Relaxed structures: P42/nmc ZrO2(100) on F-43m TiPtSn(110)

3 cells of ZrO2(100) on 2 of TiPtSn(110), with [011] along [001]; the film is strained by −0.8% and −3.0% in the plane and +1.1% along its normal. The learned potential PET-MAD placed the film on the substrate, for up to three pairs of terminations. DFT then relaxed up to 6 Å on each side of the interface, with the rest of the substrate held and the rest of the film rigid, and the same atoms of each slab alone.

The interface (66 O, 22 Pt, 22 Sn, 22 Ti and 33 Zr atoms), relaxed in r2SCAN+rVV10:
165
Lattice="0 6.1785 0 -8.7377 0 0 0 0 56" pbc="T T F"
Sn -8.734 2.91 6.529
Sn -4.365 2.91 6.529
Pt -6.55 4.555 6.888
Pt -2.181 4.555 6.888
Ti -8.734 6.031 6.886
Ti -4.365 6.031 6.886
Pt -4.37 1.533 8.926
Pt -0.001 1.533 8.926
Ti -6.552 3.078 8.884
Ti -2.183 3.078 8.884
Sn -6.553 0.023 8.96
Sn -2.184 0.023 8.96
Sn -4.369 3.086 11.097
Sn 0 3.086 11.097
Pt -6.555 4.632 11.104
Pt -2.186 4.632 11.104
Ti -8.736 6.177 11.118
Ti -4.368 6.177 11.118
Sn -6.553 0 13.278
Sn -2.184 0 13.278
Pt -4.369 1.545 13.278
Pt 0 1.545 13.278
Ti -6.553 3.089 13.278
Ti -2.184 3.089 13.278
Ti -4.369 0 15.462
Ti 0 0 15.462
Sn -4.369 3.089 15.462
Sn 0 3.089 15.462
Pt -6.553 4.634 15.462
Pt -2.184 4.634 15.462
Sn -6.553 0 17.647
Sn -2.184 0 17.647
Pt -4.369 1.545 17.647
Pt 0 1.545 17.647
Ti -6.553 3.089 17.647
Ti -2.184 3.089 17.647
Ti -4.369 0 19.831
Ti 0 0 19.831
Sn -4.369 3.089 19.831
Sn 0 3.089 19.831
Pt -6.553 4.634 19.831
Pt -2.184 4.634 19.831
Sn -6.553 0 22.016
Sn -2.184 0 22.016
Pt -4.369 1.545 22.016
Pt 0 1.545 22.016
Ti -6.553 3.089 22.016
Ti -2.184 3.089 22.016
Sn -4.37 3.096 24.191
Sn -0.001 3.097 24.183
Pt -6.555 4.634 24.192
Pt -2.183 4.63 24.19
Ti -4.361 6.171 24.203
Ti -0.005 6.174 24.195
Sn -6.593 0.052 26.336
Pt -0.006 1.558 26.347
Sn -2.137 0.003 26.377
Pt -4.354 1.538 26.362
Ti -6.576 3.075 26.389
Ti -2.18 3.064 26.383
Sn -4.452 3.162 28.444
Sn -0.026 3.091 28.528
Pt -6.605 4.726 28.469
Pt -2.257 4.663 28.543
Ti -4.374 6.153 28.476
Ti -0.015 6.127 28.846
O -4.607 0.994 29.937
O -8.251 0.323 30.681
Zr -6.087 0.237 31.13
O -2.267 2.123 31.327
Zr -2.873 4.067 31.264
O -6.688 2.249 31.425
Zr -0.057 2.265 31.434
O -0.782 4.221 31.42
O -4.905 4.622 31.404
O -4.993 0.938 32.9
Zr -5.873 3.437 32.901
O -6.85 5.375 32.861
O -2.479 5.367 32.899
Zr -0.169 5.266 33.031
O -0.713 1.094 33.08
Zr -2.914 1.294 33.143
O -3.785 3.175 33.145
O -8.107 3.24 33.212
Zr -5.822 0.296 34.788
O -6.369 2.408 34.8
O -2.084 2.412 34.819
Zr -3.009 4.376 34.84
O -5.094 4.546 34.786
O -0.796 4.584 34.837
O -7.896 0.353 34.943
O -3.544 0.351 34.928
Zr -8.71 2.217 34.9
O -5.255 1.08 36.673
O -0.881 1.089 36.673
Zr -2.951 1.25 36.673
O -8.167 3.139 36.673
O -3.793 3.148 36.673
Zr -5.864 3.31 36.673
O -6.706 5.208 36.673
O -2.342 5.199 36.673
Zr -0.039 5.369 36.673
Zr -5.856 0.227 38.49
O -7.927 0.386 38.49
O -3.549 0.393 38.49
Zr -0.031 2.286 38.49
O -2.101 2.446 38.49
O -6.462 2.453 38.49
Zr -2.943 4.346 38.49
O -5.014 4.505 38.49
O -0.637 4.512 38.49
O -5.255 1.08 40.307
O -0.881 1.089 40.307
Zr -2.951 1.25 40.307
O -8.167 3.139 40.307
O -3.793 3.148 40.307
Zr -5.864 3.31 40.307
O -6.706 5.208 40.307
O -2.342 5.199 40.307
Zr -0.039 5.369 40.307
Zr -5.856 0.227 42.125
O -7.927 0.386 42.124
O -3.549 0.393 42.125
Zr -0.031 2.286 42.125
O -2.101 2.446 42.124
O -6.462 2.453 42.125
Zr -2.943 4.346 42.125
O -5.014 4.505 42.124
O -0.637 4.512 42.125
O -5.255 1.08 43.942
O -0.881 1.089 43.942
Zr -2.951 1.25 43.942
O -8.167 3.139 43.942
O -3.793 3.148 43.942
Zr -5.864 3.31 43.942
O -6.706 5.208 43.942
O -2.342 5.199 43.942
Zr -0.039 5.369 43.942
Zr -5.88 0.196 45.662
O -7.904 0.422 45.68
Zr -0.055 2.255 45.662
O -2.079 2.482 45.68
Zr -2.967 4.315 45.662
O -4.992 4.541 45.68
O -3.532 0.425 45.791
O -6.445 2.485 45.791
O -0.62 4.544 45.791
O -0.982 0.942 47.606
O -5.345 0.951 47.582
O -8.257 3.011 47.582
O -3.894 3.002 47.606
O -6.807 5.061 47.606
O -2.432 5.07 47.582
Zr -3.119 1.01 47.825
Zr -6.031 3.07 47.825
Zr -0.206 5.129 47.825
Zr -0.226 2.013 49.175
Zr -3.139 4.072 49.175
Zr -6.051 6.132 49.175
O -6.756 2.045 49.435
O -0.931 4.104 49.435
O -3.844 6.164 49.435
O -8.156 0.063 49.492
O -2.331 2.122 49.492
O -5.244 4.182 49.492

The strained slab of P42/nmc ZrO2(100) alone (66 O and 33 Zr atoms), relaxed in r2SCAN+rVV10:
99
Lattice="0 6.1785 0 -8.7377 0 0 0 0 32" pbc="T T F"
O -8.149 0.052 6.829
O -2.324 2.112 6.828
O -5.236 4.171 6.828
O -6.744 2.039 6.88
O -0.919 4.099 6.881
O -3.831 6.158 6.881
Zr -0.209 2.013 7.131
Zr -3.121 4.073 7.132
Zr -6.034 6.132 7.131
Zr -3.101 1.013 8.488
Zr -6.014 3.072 8.487
Zr -0.188 5.132 8.488
O -5.322 0.962 8.719
O -0.959 0.953 8.711
O -8.234 3.021 8.719
O -3.872 3.012 8.711
O -6.784 5.072 8.711
O -2.409 5.081 8.72
O -3.526 0.411 10.517
O -6.438 2.471 10.517
O -0.613 4.53 10.517
Zr -5.868 0.189 10.634
O -7.899 0.406 10.62
Zr -0.043 2.248 10.634
O -2.074 2.466 10.621
Zr -2.956 4.308 10.634
O -4.986 4.525 10.621
O -5.242 1.073 12.366
O -0.869 1.082 12.366
Zr -2.939 1.243 12.366
O -8.155 3.132 12.366
O -3.781 3.141 12.366
Zr -5.852 3.303 12.366
O -6.694 5.201 12.366
O -2.33 5.192 12.366
Zr -0.027 5.362 12.366
Zr -5.844 0.22 14.184
O -7.914 0.38 14.183
O -3.537 0.386 14.184
Zr -0.019 2.279 14.184
O -6.45 2.446 14.184
O -2.089 2.439 14.183
Zr -2.931 4.339 14.184
O -5.002 4.498 14.183
O -0.625 4.505 14.184
O -5.242 1.073 16.001
O -0.869 1.082 16.001
Zr -2.939 1.243 16.001
O -8.155 3.132 16.001
O -3.781 3.141 16.001
Zr -5.852 3.303 16.001
O -6.694 5.201 16.001
O -2.33 5.192 16.001
Zr -0.027 5.362 16.001
Zr -5.844 0.22 17.819
O -7.914 0.38 17.818
O -3.537 0.386 17.818
Zr -0.019 2.279 17.819
O -6.45 2.446 17.818
O -2.089 2.439 17.818
Zr -2.931 4.339 17.819
O -5.002 4.498 17.818
O -0.625 4.505 17.818
O -5.242 1.073 19.635
O -0.869 1.082 19.635
Zr -2.939 1.243 19.635
O -8.155 3.132 19.635
O -3.781 3.141 19.635
Zr -5.852 3.303 19.635
O -6.694 5.201 19.635
O -2.33 5.192 19.635
Zr -0.027 5.362 19.635
Zr -5.868 0.189 21.356
O -7.892 0.415 21.373
Zr -0.043 2.248 21.356
O -2.067 2.474 21.373
Zr -2.955 4.308 21.356
O -4.98 4.534 21.373
O -3.52 0.418 21.485
O -6.433 2.478 21.485
O -0.608 4.537 21.485
O -5.333 0.944 23.276
O -0.97 0.935 23.299
O -8.245 3.004 23.276
O -3.882 2.995 23.299
O -6.795 5.054 23.299
O -2.42 5.063 23.276
Zr -3.107 1.003 23.519
Zr -6.019 3.063 23.519
Zr -0.194 5.122 23.519
Zr -0.214 2.006 24.869
Zr -3.127 4.066 24.869
Zr -6.039 6.125 24.869
O -6.744 2.038 25.129
O -0.919 4.097 25.129
O -3.832 6.157 25.129
O -8.144 0.056 25.186
O -2.319 2.115 25.186
O -5.231 4.175 25.186
